Relaxed structures from a DFT study of interstitial H at the Si core of the basal 30° Shockley partial in SiC (P63mc)

They can include metastable forms and reference structures, such as a clean host or a free molecule. Learned potentials proposed many of the starting structures, and made any amorphous part.

The defect in the dipole's cell (C448HSi448, charge +1), relaxed in r2SCAN:
897
Lattice="19.1785 -20.1684 -0.681 18.2296 20.1684 0.7312 0 0 12.3107" pbc="T T T"
Si 11.869 0.263 0.047
Si 17.144 0.309 0.033
Si 20.816 -2.203 0.135
C 15.396 -0.332 0.088
C 17.27 -17.959 0.19
Si 20.837 -17.334 0.194
C 20.888 -15.444 0.248
C 20.897 -5.355 0.243
Si 19.104 -4.732 0.23
C 19.053 -2.836 0.16
C 24.435 -2.801 0.186
Si 15.491 -2.221 0.194
Si 26.211 -2.151 0.195
C 15.553 -15.437 0.284
Si 19.115 -14.81 0.259
C 19.141 -12.915 0.29
C 24.502 -12.929 0.314
Si 15.587 -12.289 0.324
Si 20.926 -12.292 0.291
C 15.592 -10.406 0.325
C 20.932 -10.4 0.303
Si 17.37 -9.774 0.302
Si 22.714 -9.766 0.324
C 17.362 -7.881 0.285
C 22.706 -7.863 0.318
Si 15.582 -7.263 0.299
Si 20.918 -7.247 0.284
C 15.562 -5.378 0.272
Si 13.782 -4.758 0.312
Si 24.473 -4.702 0.279
C 13.742 -2.865 0.276
Si 10.25 -2.32 0.337
C 13.806 -12.906 0.364
C 10.257 -10.393 0.427
C 26.288 -10.406 0.384
Si 12.037 -9.775 0.376
C 12.033 -7.895 0.356
Si 10.253 -7.286 0.417
Si 26.285 -7.218 0.392
C 10.249 -5.416 0.421
C 26.281 -5.302 0.359
Si 28.071 -9.773 0.45
C 28.067 -7.858 0.476
Si 8.479 -4.786 0.495
Si 29.895 -4.705 0.542
C 8.486 -2.908 0.535
C 31.672 -5.351 0.595
C 29.935 -2.797 0.601
Si 4.998 -2.223 0.649
Si 8.667 0.246 0.591
C 3.22 -2.847 0.665
Si 31.753 -2.198 0.687
C 5.073 -0.329 0.748
C 31.861 -0.299 0.833
Si 3.326 0.31 0.776
Si 35.424 0.319 0.835
Si 30.134 0.356 0.912
C 3.425 2.2 0.872
Si 7.051 2.785 0.937
C 8.848 2.113 0.989
C 30.202 2.239 1.024
Si 33.744 2.845 0.959
C 7.09 4.683 0.995
Si 5.304 5.335 0.964
Si 7.112 7.857 1.04
Si 28.488 2.954 1.143
Si 10.698 5.294 1.122
Si 32.021 5.375 1.068
C 10.69 7.209 1.123
H 27.571 0.518 1.171
C 28.483 4.805 1.164
Si 26.706 5.418 1.242
C 26.709 7.292 1.232
Si 12.473 7.85 1.206
Si 28.487 7.905 1.173
C 12.465 9.751 1.215
Si 24.926 10.399 1.228
C 24.929 12.278 1.223
Si 12.473 12.918 1.247
C 25.007 2.256 1.318
C 12.498 4.681 1.258
C 23.184 4.751 1.323
Si 16.076 5.348 1.328
Si 21.402 5.372 1.344
C 16.053 7.244 1.284
C 21.385 7.262 1.31
Si 17.828 7.874 1.304
Si 23.153 7.896 1.285
C 17.818 9.763 1.292
C 23.15 9.774 1.266
Si 14.249 10.386 1.261
Si 19.596 10.397 1.292
C 14.253 12.289 1.281
C 19.604 12.29 1.299
Si 17.828 12.912 1.307
Si 23.158 12.907 1.269
C 17.853 14.802 1.338
C 23.174 14.79 1.3
Si 16.082 15.434 1.337
Si 21.41 15.429 1.336
Si 25.082 0.368 1.434
C 14.341 2.187 1.423
C 19.707 2.213 1.429
Si 12.524 2.783 1.354
Si 17.916 2.835 1.428
Si 23.22 2.867 1.374
C 17.866 4.724 1.359
C 16.132 17.331 1.398
Si 17.924 17.961 1.415
C 23.362 -0.298 1.531
Si 19.805 0.319 1.537
C 18.002 19.857 1.493
C 18.06 -0.324 1.576
Si 14.452 0.296 1.601
C 19.931 -17.961 1.719
Si 18.17 -17.33 1.737
C 16.394 -2.848 1.733
C 21.733 -2.823 1.696
Si 18.149 -2.212 1.687
Si 23.502 -2.188 1.692
C 12.663 -0.354 1.695
C 18.216 -15.441 1.792
Si 16.449 -14.806 1.823
Si 21.794 -14.817 1.796
C 21.819 -12.918 1.828
Si 18.253 -12.291 1.834
C 18.26 -10.404 1.84
Si 20.039 -9.77 1.838
C 14.694 -7.883 1.847
C 20.031 -7.874 1.825
Si 18.247 -7.255 1.817
C 18.226 -5.367 1.781
C 23.582 -5.337 1.82
Si 16.441 -4.741 1.793
Si 21.781 -4.722 1.776
C 27.202 -2.72 1.82
Si 12.828 -2.236 1.808
C 16.471 -12.915 1.854
Si 12.925 -12.276 1.913
Si 23.607 -12.297 1.85
C 12.927 -10.401 1.906
C 23.61 -10.398 1.869
Si 14.703 -9.773 1.867
Si 25.394 -9.764 1.914
C 25.388 -7.85 1.92
Si 12.913 -7.267 1.883
Si 23.597 -7.235 1.861
C 12.894 -5.382 1.867
Si 11.114 -4.76 1.944
Si 27.19 -4.664 1.904
Si 9.364 -9.775 1.975
C 9.362 -7.901 1.962
Si 7.589 -7.277 2.022
Si 28.966 -7.23 2.033
C 7.598 -5.403 2.045
C 28.975 -5.319 2.05
C 11.067 -2.834 1.951
Si 5.838 -4.751 2.105
Si 7.665 -2.261 2.117
Si 29.046 -2.171 2.146
Si 32.583 -4.727 2.158
C 5.876 -2.858 2.163
C 32.631 -2.827 2.224
Si 2.349 -2.211 2.214
C 7.826 -0.369 2.195
Si 34.434 -2.205 2.263
C 2.419 -0.316 2.292
Si 0.669 0.317 2.314
Si 6.026 0.285 2.276
C 34.518 -0.308 2.36
Si 32.765 0.329 2.397
C 6.125 2.173 2.444
Si 4.345 2.818 2.429
C 29.262 -0.289 2.465
C 32.845 2.217 2.493
C 4.395 4.711 2.487
Si 9.781 2.725 2.619
Si 31.1 2.864 2.567
C 9.791 4.643 2.625
C 31.125 4.748 2.613
Si 8.001 5.306 2.559
C 8.008 7.22 2.584
Si 27.647 0.542 2.668
C 27.616 2.362 2.728
Si 29.371 5.416 2.693
C 29.375 7.29 2.701
Si 9.793 7.846 2.652
C 9.787 9.753 2.679
Si 11.57 10.388 2.745
Si 25.839 2.923 2.838
C 25.827 4.788 2.802
Si 13.395 5.326 2.799
Si 24.051 5.398 2.847
C 13.376 7.229 2.76
C 24.043 7.28 2.822
Si 15.154 7.863 2.81
Si 20.493 7.884 2.846
Si 25.817 7.904 2.778
C 15.144 9.757 2.806
C 20.486 9.768 2.83
C 25.816 9.775 2.758
Si 16.926 10.392 2.828
Si 22.262 10.401 2.81
C 11.569 12.298 2.771
C 16.932 12.289 2.842
C 22.268 12.289 2.811
Si 15.153 12.912 2.83
Si 20.495 12.913 2.839
C 11.607 2.133 2.896
C 22.359 2.228 2.932
C 15.192 4.711 2.868
C 20.528 4.734 2.894
Si 18.744 5.359 2.891
C 18.721 7.253 2.85
C 15.178 14.805 2.86
C 20.517 14.799 2.869
Si 18.75 15.433 2.887
C 18.795 17.327 2.944
C 26.046 -0.259 3.031
Si 22.446 0.335 3.049
C 17.038 2.204 2.976
Si 15.238 2.822 2.95
Si 20.574 2.847 2.954
C 15.404 -0.337 3.132
C 20.703 -0.314 3.093
Si 17.149 0.308 3.09
C 19.051 -2.836 3.24
Si 20.813 -2.202 3.215
C 17.271 -17.959 3.266
Si 20.838 -17.335 3.27
C 20.888 -15.444 3.325
Si 19.116 -14.811 3.336
C 15.563 -5.378 3.346
C 20.896 -5.356 3.322
Si 19.103 -4.732 3.309
C 13.743 -2.869 3.333
C 24.446 -2.792 3.266
Si 15.491 -2.224 3.259
Si 26.231 -2.146 3.296
Si 11.792 0.253 3.295
C 15.553 -15.436 3.361
C 13.806 -12.905 3.441
C 19.141 -12.916 3.368
C 24.5 -12.926 3.391
Si 15.587 -12.288 3.4
Si 20.926 -12.292 3.368
C 15.593 -10.405 3.399
C 20.932 -10.4 3.38
Si 17.37 -9.774 3.379
Si 22.714 -9.767 3.401
C 12.033 -7.895 3.434
C 17.362 -7.881 3.361
C 22.706 -7.865 3.396
Si 15.583 -7.263 3.376
Si 20.917 -7.248 3.362
C 26.282 -5.302 3.435
Si 13.783 -4.76 3.384
Si 24.476 -4.699 3.357
C 10.257 -10.392 3.505
C 26.288 -10.406 3.462
Si 12.037 -9.775 3.452
Si 28.071 -9.773 3.528
Si 10.253 -7.288 3.485
Si 26.285 -7.218 3.469
C 10.248 -5.418 3.492
C 28.067 -7.858 3.553
Si 8.476 -4.792 3.584
Si 29.895 -4.707 3.625
C 8.474 -2.919 3.646
Si 10.229 -2.318 3.598
C 31.673 -5.353 3.673
C 3.22 -2.846 3.736
C 29.935 -2.806 3.691
Si 5 -2.223 3.719
Si 31.753 -2.195 3.772
C 5.082 -0.329 3.791
Si 3.33 0.31 3.833
Si 8.594 0.26 3.841
C 31.87 -0.299 3.931
Si 35.425 0.319 3.912
C 3.428 2.2 3.947
Si 30.134 0.353 4.016
Si 7.036 2.8 4.022
Si 33.745 2.846 4.037
Si 5.3 5.34 4.042
C 8.812 2.136 4.085
C 30.21 2.242 4.111
C 7.082 4.693 4.075
Si 32.022 5.376 4.146
Si 7.112 7.857 4.118
C 10.218 -0.509 4.16
Si 28.488 2.948 4.247
C 28.487 4.808 4.247
Si 10.7 5.294 4.196
C 10.691 7.209 4.2
Si 28.487 7.907 4.25
C 12.503 4.686 4.33
Si 26.71 5.419 4.323
C 26.709 7.294 4.31
Si 12.473 7.849 4.283
C 12.465 9.751 4.293
C 23.15 9.775 4.343
Si 14.249 10.386 4.339
Si 24.926 10.4 4.305
C 24.929 12.28 4.299
Si 12.473 12.918 4.325
Si 23.159 12.908 4.345
C 24.993 2.258 4.398
Si 12.537 2.794 4.425
C 17.865 4.723 4.437
C 23.181 4.752 4.401
Si 16.075 5.346 4.406
Si 21.401 5.373 4.421
C 16.052 7.243 4.361
C 21.384 7.263 4.387
Si 17.827 7.874 4.382
Si 23.152 7.897 4.362
C 17.818 9.763 4.37
Si 19.596 10.397 4.37
C 14.253 12.288 4.359
C 19.604 12.29 4.377
Si 17.828 12.912 4.385
C 17.853 14.802 4.416
C 23.174 14.79 4.373
Si 16.083 15.434 4.415
Si 21.411 15.429 4.411
Si 25.085 0.369 4.527
C 14.358 2.189 4.495
C 19.705 2.213 4.508
Si 17.913 2.833 4.506
Si 23.216 2.868 4.452
C 16.132 17.331 4.475
Si 17.924 17.961 4.493
C 23.353 -0.295 4.595
Si 19.796 0.318 4.616
C 18.002 19.857 4.572
C 18.042 -0.322 4.656
Si 14.536 0.295 4.663
C 19.934 -17.962 4.796
Si 18.171 -17.331 4.815
C 16.383 -2.845 4.811
C 21.732 -2.824 4.772
Si 18.142 -2.212 4.765
Si 23.5 -2.182 4.767
C 12.848 -0.369 4.751
C 18.216 -15.442 4.87
Si 16.449 -14.806 4.9
Si 21.79 -14.813 4.875
C 16.471 -12.914 4.932
C 21.817 -12.916 4.906
Si 18.253 -12.291 4.912
Si 23.606 -12.297 4.929
C 18.259 -10.403 4.917
C 23.61 -10.398 4.947
Si 14.708 -9.777 4.944
Si 20.039 -9.77 4.916
C 14.706 -7.895 4.925
C 20.03 -7.874 4.903
Si 18.246 -7.255 4.894
Si 23.597 -7.236 4.938
C 12.928 -5.421 4.944
C 18.222 -5.366 4.859
C 23.582 -5.338 4.895
Si 16.436 -4.74 4.871
Si 21.782 -4.721 4.853
C 27.197 -2.737 4.902
Si 12.873 -2.263 4.881
Si 12.926 -12.272 4.99
C 12.929 -10.397 4.984
Si 25.394 -9.764 4.991
C 9.365 -7.892 5.04
C 25.388 -7.85 4.997
Si 12.931 -7.287 4.961
Si 11.154 -4.839 5.018
Si 27.189 -4.669 4.984
C 11.168 -3.01 5.02
Si 9.366 -9.771 5.053
Si 7.588 -7.279 5.101
Si 28.966 -7.232 5.111
C 7.59 -5.407 5.125
C 28.974 -5.325 5.128
Si 5.829 -4.758 5.183
Si 32.585 -4.729 5.235
C 5.843 -2.872 5.242
Si 7.602 -2.253 5.199
Si 29.024 -2.157 5.221
C 32.638 -2.831 5.301
Si 2.356 -2.211 5.292
Si 34.437 -2.205 5.34
C 7.614 -0.36 5.295
C 2.438 -0.316 5.368
C 34.531 -0.309 5.438
Si 0.677 0.315 5.391
Si 5.929 0.301 5.368
C 29.159 -0.263 5.505
Si 32.784 0.33 5.471
C 6.101 2.187 5.524
Si 4.334 2.829 5.509
C 32.852 2.219 5.571
Si 31.106 2.868 5.642
C 4.388 4.719 5.565
Si 8.003 5.307 5.636
Si 9.8 2.738 5.687
C 9.797 4.65 5.702
C 31.129 4.752 5.691
C 8.008 7.22 5.662
Si 9.793 7.845 5.73
C 27.591 2.374 5.781
Si 29.376 5.427 5.766
C 13.374 7.226 5.839
C 29.378 7.298 5.778
C 9.787 9.753 5.756
C 25.816 9.778 5.836
Si 11.57 10.388 5.823
C 11.57 12.297 5.849
C 10.244 -0.517 5.899
Si 25.834 2.932 5.905
C 15.19 4.71 5.948
C 25.821 4.797 5.879
Si 13.393 5.323 5.88
Si 24.048 5.402 5.924
C 18.722 7.253 5.928
C 24.042 7.283 5.899
Si 15.153 7.862 5.888
Si 20.493 7.884 5.924
Si 25.817 7.906 5.855
C 15.144 9.756 5.884
C 20.486 9.769 5.907
Si 16.925 10.391 5.906
Si 22.262 10.402 5.887
C 16.932 12.288 5.919
C 22.269 12.29 5.888
Si 15.154 12.911 5.907
Si 20.496 12.914 5.916
C 15.18 14.804 5.938
C 20.518 14.8 5.947
C 11.638 2.152 5.956
C 22.358 2.227 6.011
Si 15.235 2.821 6.031
Si 20.574 2.846 6.032
C 20.528 4.734 5.972
Si 18.744 5.359 5.968
Si 18.751 15.434 5.964
C 18.798 17.329 6.021
C 25.947 -0.287 6.057
Si 22.448 0.334 6.121
Si 27.588 0.555 6.143
C 17.035 2.204 6.058
C 15.395 -0.332 6.243
C 20.704 -0.314 6.169
Si 11.869 0.263 6.202
Si 17.144 0.309 6.187
C 17.272 -17.959 6.345
Si 20.836 -17.334 6.349
C 19.051 -2.836 6.315
C 24.431 -2.803 6.343
Si 15.491 -2.221 6.349
Si 20.814 -2.203 6.291
C 15.554 -15.436 6.439
C 20.887 -15.444 6.403
Si 19.115 -14.811 6.414
C 19.141 -12.915 6.445
Si 20.926 -12.292 6.446
C 17.362 -7.881 6.44
Si 20.918 -7.248 6.44
C 15.562 -5.377 6.427
C 20.896 -5.356 6.399
Si 19.104 -4.732 6.386
Si 24.472 -4.702 6.435
C 13.742 -2.865 6.431
Si 26.206 -2.145 6.358
C 13.807 -12.904 6.519
C 24.502 -12.929 6.469
Si 15.587 -12.288 6.48
C 15.593 -10.405 6.48
C 20.932 -10.4 6.458
C 26.288 -10.406 6.539
Si 12.038 -9.774 6.531
Si 17.37 -9.773 6.457
Si 22.714 -9.766 6.479
C 12.033 -7.894 6.512
C 22.706 -7.864 6.473
Si 15.583 -7.262 6.454
Si 26.284 -7.218 6.548
C 26.28 -5.303 6.515
Si 13.781 -4.757 6.467
Si 10.25 -2.32 6.492
C 10.257 -10.391 6.583
Si 28.071 -9.773 6.606
C 28.067 -7.859 6.631
Si 10.253 -7.286 6.573
C 10.249 -5.415 6.577
Si 8.479 -4.786 6.651
Si 29.897 -4.705 6.696
C 8.486 -2.908 6.69
Si 8.667 0.246 6.747
C 31.673 -5.353 6.75
C 3.219 -2.847 6.82
C 29.94 -2.803 6.755
Si 4.998 -2.223 6.805
Si 31.757 -2.196 6.841
C 5.073 -0.329 6.903
Si 3.325 0.31 6.931
C 31.881 -0.299 6.987
Si 35.427 0.319 6.99
C 3.425 2.2 7.028
Si 30.148 0.347 7.06
C 8.848 2.113 7.144
Si 7.051 2.785 7.093
Si 33.746 2.846 7.115
Si 5.304 5.335 7.119
C 30.204 2.243 7.178
C 7.09 4.683 7.151
Si 32.022 5.377 7.224
Si 7.112 7.857 7.195
Si 28.485 2.977 7.297
C 28.492 4.829 7.318
Si 10.698 5.294 7.277
C 10.69 7.209 7.279
Si 28.488 7.908 7.328
C 12.498 4.681 7.414
Si 26.71 5.424 7.397
C 16.053 7.244 7.439
C 26.709 7.297 7.388
Si 12.473 7.849 7.361
Si 23.152 7.897 7.44
C 12.465 9.751 7.371
C 17.818 9.763 7.447
C 23.15 9.775 7.421
Si 14.249 10.386 7.416
Si 19.596 10.397 7.448
Si 24.926 10.399 7.383
C 14.253 12.288 7.436
C 24.929 12.279 7.378
Si 12.473 12.918 7.402
Si 23.158 12.907 7.425
C 24.997 2.251 7.473
Si 12.524 2.783 7.51
Si 23.219 2.866 7.529
C 17.865 4.724 7.514
C 23.182 4.751 7.479
Si 16.076 5.348 7.483
Si 21.402 5.373 7.499
C 21.384 7.263 7.465
Si 17.827 7.874 7.46
C 19.604 12.29 7.454
Si 17.828 12.912 7.463
C 17.853 14.802 7.493
C 23.174 14.79 7.455
Si 16.083 15.434 7.492
Si 21.41 15.429 7.491
Si 25.068 0.354 7.598
C 14.341 2.187 7.578
C 19.705 2.213 7.585
Si 17.915 2.835 7.583
C 16.133 17.331 7.553
Si 17.925 17.961 7.57
C 18.004 19.856 7.649
C 18.057 -0.324 7.731
C 23.342 -0.3 7.687
Si 19.801 0.318 7.692
Si 18.148 -2.213 7.842
Si 23.497 -2.186 7.847
C 12.663 -0.354 7.85
Si 14.452 0.296 7.756
C 19.932 -17.961 7.874
Si 18.17 -17.33 7.893
C 18.216 -15.442 7.948
C 18.225 -5.367 7.936
Si 16.44 -4.741 7.949
Si 21.78 -4.722 7.932
C 16.393 -2.849 7.888
C 21.729 -2.825 7.852
Si 16.449 -14.806 7.978
Si 21.793 -14.817 7.952
C 16.471 -12.915 8.01
C 21.819 -12.918 7.983
Si 18.253 -12.291 7.989
Si 23.607 -12.297 8.006
C 18.26 -10.404 7.995
C 23.61 -10.399 8.024
Si 14.704 -9.772 8.022
Si 20.039 -9.77 7.994
C 14.695 -7.882 8.002
C 20.031 -7.874 7.98
Si 12.914 -7.267 8.039
Si 18.247 -7.255 7.972
Si 23.597 -7.235 8.017
C 12.894 -5.381 8.023
C 23.581 -5.337 7.976
C 27.207 -2.723 7.972
Si 12.828 -2.236 7.963
Si 12.926 -12.273 8.069
C 12.928 -10.399 8.062
Si 9.364 -9.775 8.13
Si 25.394 -9.765 8.069
C 9.362 -7.9 8.117
C 25.387 -7.851 8.075
Si 11.114 -4.76 8.099
Si 27.191 -4.662 8.059
C 11.067 -2.834 8.106
Si 7.589 -7.277 8.177
Si 28.966 -7.231 8.188
C 7.598 -5.402 8.2
C 28.976 -5.321 8.204
Si 5.838 -4.751 8.26
Si 32.584 -4.728 8.312
C 5.876 -2.858 8.318
Si 7.665 -2.261 8.272
Si 29.053 -2.167 8.293
C 32.634 -2.828 8.379
Si 2.349 -2.211 8.37
Si 34.435 -2.205 8.419
C 7.826 -0.369 8.35
C 2.419 -0.316 8.448
Si 6.025 0.285 8.432
C 34.524 -0.309 8.517
Si 0.669 0.317 8.47
Si 27.638 0.55 8.503
C 29.276 -0.295 8.6
Si 32.772 0.328 8.55
C 6.125 2.172 8.599
C 32.849 2.218 8.648
Si 4.345 2.817 8.584
C 4.395 4.711 8.642
Si 31.102 2.865 8.715
Si 8.001 5.306 8.714
C 8.008 7.219 8.74
Si 9.781 2.725 8.775
C 9.792 4.643 8.78
C 31.127 4.75 8.768
Si 29.375 5.425 8.846
Si 9.793 7.846 8.808
C 9.787 9.753 8.834
C 27.621 2.37 8.859
C 13.376 7.229 8.915
C 29.378 7.297 8.859
Si 25.817 7.905 8.932
C 25.816 9.776 8.914
Si 11.57 10.388 8.9
C 11.57 12.297 8.926
Si 25.849 2.922 8.979
C 15.191 4.711 9.023
C 20.527 4.734 9.05
C 25.828 4.791 8.954
Si 13.395 5.327 8.955
Si 18.743 5.36 9.046
Si 24.052 5.398 9.001
C 18.721 7.253 9.006
C 24.043 7.281 8.977
Si 15.154 7.863 8.966
Si 20.492 7.884 9.002
C 15.144 9.757 8.962
C 20.486 9.769 8.985
Si 16.926 10.392 8.984
Si 22.262 10.402 8.965
C 16.932 12.289 8.997
C 22.268 12.289 8.966
Si 15.154 12.911 8.985
Si 20.496 12.913 8.994
C 15.179 14.805 9.016
C 20.517 14.799 9.025
Si 18.75 15.433 9.042
C 11.607 2.133 9.052
C 17.038 2.204 9.132
C 22.354 2.228 9.087
Si 15.238 2.822 9.106
Si 20.572 2.847 9.109
C 18.795 17.327 9.1
C 20.695 -0.315 9.25
C 26.057 -0.248 9.156
Si 17.148 0.308 9.245
Si 22.435 0.334 9.201
C 15.404 -0.337 9.288
C 17.27 -17.959 9.423
Si 20.838 -17.335 9.425
C 19.049 -2.837 9.396
C 24.448 -2.79 9.418
Si 15.491 -2.225 9.414
Si 20.811 -2.203 9.37
Si 26.234 -2.128 9.435
C 15.553 -15.436 9.517
C 20.888 -15.444 9.481
Si 19.116 -14.811 9.491
C 19.141 -12.916 9.523
C 24.5 -12.926 9.546
Si 20.926 -12.292 9.524
C 20.932 -10.4 9.535
Si 17.37 -9.774 9.534
C 17.362 -7.881 9.516
Si 15.583 -7.263 9.532
Si 20.917 -7.248 9.518
C 15.563 -5.378 9.502
C 20.895 -5.356 9.477
Si 13.783 -4.76 9.54
Si 19.103 -4.732 9.464
Si 24.478 -4.696 9.511
C 13.743 -2.869 9.488
Si 11.792 0.253 9.451
C 13.806 -12.905 9.597
Si 15.587 -12.289 9.556
C 15.593 -10.406 9.555
C 26.288 -10.406 9.617
Si 12.037 -9.775 9.607
Si 22.714 -9.767 9.557
C 12.033 -7.895 9.589
C 22.705 -7.865 9.551
Si 10.253 -7.288 9.641
Si 26.285 -7.218 9.623
C 10.248 -5.418 9.647
C 26.282 -5.303 9.589
C 10.257 -10.392 9.661
Si 28.071 -9.773 9.683
C 28.067 -7.858 9.708
Si 8.476 -4.792 9.74
C 31.673 -5.354 9.828
Si 29.896 -4.71 9.776
C 8.474 -2.919 9.801
C 29.939 -2.81 9.84
Si 10.229 -2.318 9.753
C 3.22 -2.846 9.892
Si 5 -2.223 9.874
Si 31.754 -2.195 9.924
C 5.082 -0.329 9.947
Si 3.33 0.31 9.989
Si 8.594 0.26 9.996
C 31.87 -0.298 10.081
Si 35.425 0.319 10.069
Si 30.131 0.353 10.132
C 3.428 2.2 10.102
C 8.812 2.136 10.241
Si 7.037 2.8 10.178
Si 33.744 2.845 10.192
C 7.082 4.693 10.23
Si 5.3 5.34 10.197
C 10.218 -0.509 10.315
C 30.211 2.239 10.259
Si 32.022 5.375 10.301
Si 7.112 7.857 10.273
Si 28.491 2.948 10.365
C 28.488 4.808 10.397
Si 10.7 5.294 10.351
C 10.691 7.209 10.355
Si 12.473 7.849 10.438
Si 28.487 7.907 10.407
C 12.465 9.751 10.448
C 24.993 2.259 10.544
C 12.503 4.686 10.485
Si 26.711 5.419 10.472
C 16.052 7.243 10.517
C 21.384 7.263 10.543
C 26.71 7.294 10.465
Si 17.827 7.874 10.538
Si 23.153 7.897 10.517
C 17.818 9.763 10.525
C 23.15 9.775 10.499
Si 14.249 10.386 10.494
Si 19.596 10.397 10.525
Si 24.926 10.4 10.46
C 14.254 12.288 10.514
C 19.604 12.29 10.533
C 24.929 12.28 10.455
Si 12.474 12.917 10.48
Si 17.828 12.912 10.541
Si 23.159 12.908 10.5
C 23.174 14.79 10.528
Si 25.078 0.368 10.641
Si 12.537 2.794 10.581
Si 23.216 2.869 10.602
C 17.865 4.723 10.593
C 23.181 4.753 10.555
Si 16.075 5.346 10.562
Si 21.401 5.374 10.576
C 17.853 14.802 10.572
Si 16.083 15.434 10.57
Si 21.411 15.429 10.567
C 16.132 17.331 10.631
Si 17.924 17.961 10.649
C 23.35 -0.296 10.743
C 14.358 2.189 10.65
C 19.704 2.213 10.664
Si 17.913 2.833 10.662
C 18.002 19.856 10.729
C 18.042 -0.323 10.813
Si 14.536 0.295 10.819
Si 19.795 0.318 10.772
C 21.733 -2.824 10.927
Si 18.142 -2.212 10.921
Si 23.5 -2.183 10.917
C 12.848 -0.369 10.907
C 19.934 -17.962 10.952
Si 18.17 -17.331 10.97
C 18.216 -15.442 11.025
Si 21.791 -14.813 11.03
C 18.222 -5.366 11.015
C 23.583 -5.336 11.05
Si 16.436 -4.74 11.027
Si 21.782 -4.721 11.008
C 16.383 -2.845 10.967
Si 12.873 -2.263 11.037
Si 16.449 -14.806 11.056
C 16.471 -12.914 11.087
C 21.818 -12.916 11.061
Si 12.925 -12.275 11.146
Si 18.253 -12.291 11.067
Si 23.607 -12.297 11.084
C 12.928 -10.399 11.139
C 18.259 -10.404 11.073
C 23.61 -10.398 11.102
Si 14.708 -9.778 11.1
Si 20.039 -9.771 11.071
Si 25.394 -9.764 11.147
C 14.705 -7.896 11.08
C 20.029 -7.874 11.058
Si 12.93 -7.287 11.116
Si 18.245 -7.255 11.05
Si 23.597 -7.235 11.093
C 12.928 -5.421 11.1
Si 27.188 -4.67 11.136
C 27.199 -2.737 11.051
Si 9.366 -9.771 11.208
C 9.365 -7.893 11.196
C 25.388 -7.85 11.153
Si 11.154 -4.839 11.173
C 11.168 -3.01 11.176
Si 7.588 -7.279 11.256
Si 28.966 -7.232 11.266
C 7.59 -5.407 11.28
C 28.974 -5.324 11.283
Si 5.829 -4.758 11.338
Si 32.584 -4.729 11.39
C 5.843 -2.872 11.398
Si 7.602 -2.253 11.354
Si 2.356 -2.211 11.448
Si 29.025 -2.175 11.363
C 32.635 -2.83 11.456
Si 34.436 -2.205 11.496
C 7.615 -0.36 11.45
C 2.438 -0.316 11.524
Si 0.677 0.315 11.547
Si 5.929 0.301 11.523
C 29.167 -0.275 11.635
C 34.524 -0.309 11.595
Si 32.776 0.329 11.624
C 6.101 2.187 11.68
C 32.849 2.217 11.727
Si 4.334 2.829 11.664
C 4.388 4.719 11.72
Si 9.8 2.738 11.842
Si 31.104 2.865 11.791
C 31.126 4.748 11.846
Si 8.003 5.307 11.791
C 8.008 7.22 11.817
C 27.594 2.365 11.914
C 9.797 4.651 11.857
Si 29.373 5.418 11.92
C 29.376 7.291 11.935
Si 9.793 7.845 11.885
C 9.787 9.753 11.912
Si 27.577 0.544 11.974
C 25.823 4.794 12.032
Si 13.393 5.323 12.036
C 13.374 7.227 11.994
Si 15.153 7.862 12.044
Si 25.817 7.905 12.01
C 15.144 9.756 12.039
C 25.816 9.777 11.992
Si 11.57 10.388 11.978
Si 22.262 10.402 12.043
C 11.57 12.297 12.004
C 22.269 12.29 12.044
C 10.244 -0.517 12.055
C 11.638 2.152 12.111
Si 25.829 2.932 12.05
C 15.19 4.71 12.104
C 20.529 4.734 12.127
Si 18.745 5.359 12.123
Si 24.048 5.401 12.078
C 18.722 7.253 12.083
C 24.043 7.282 12.054
Si 20.493 7.884 12.079
C 20.486 9.769 12.063
Si 16.925 10.391 12.062
C 16.932 12.288 12.075
Si 15.154 12.911 12.062
Si 20.496 12.914 12.072
C 15.179 14.804 12.094
C 20.518 14.8 12.102
Si 18.751 15.434 12.12
C 25.953 -0.284 12.185
C 17.036 2.204 12.214
C 22.362 2.228 12.165
Si 15.235 2.821 12.187
Si 20.576 2.846 12.187
C 18.798 17.329 12.177
C 20.71 -0.314 12.326
Si 22.455 0.335 12.273
